Relaxed point defects in Be3Co2 (R-3m)

Each is one defect in a periodic cell, named by the atoms that it adds and removes. Nearby atoms may have rearranged, and its site needn't be the most stable one. Unless it was free, the lattice is the bulk crystal's, which may come from another functional.

One interstitial H atom (Be18Co12H, net moment 0.7 μB), relaxed in r2SCAN with the lattice free:
31
Lattice="-0.0132 6.2696 0.0471 -5.4545 -13.6028 -3.9449 -5.5174 13.6255 3.9529" pbc="T T T"
Co -5.5 -5.297 -3.102
Be -7.33 -6.393 -2.428
Be -5.447 -3.17 -2.317
Be -3.664 -6.22 -2.189
Be -7.24 -4.292 -1.797
Be -5.511 -1.058 -1.553
Be -3.632 -4.113 -1.421
Co -7.332 -2.171 -0.865
Co -1.856 0.936 -0.805
Co -5.476 1.05 -0.772
Co -3.601 -1.974 -0.692
Co -9.158 1.144 -0.687
H -8.117 2.563 -0.542
Be -7.309 -0.08 -0.129
Be -1.816 2.996 -0.121
Be -5.47 3.138 0.034
Be -3.711 6.379 0.203
Be -9.25 3.272 0.285
Co -1.893 5.088 0.723
Co -5.518 5.214 0.818
Co -7.327 8.294 0.823
Co -9.154 5.328 0.922
Co -3.654 8.438 0.922
Be -7.357 10.415 1.538
Be -5.462 7.321 1.594
Be -3.751 10.513 1.777
Be -7.304 12.525 2.224
Be -5.571 9.405 2.364
Be -3.697 12.624 2.531
Co -5.526 11.516 3.162
Be -5.527 13.591 3.937
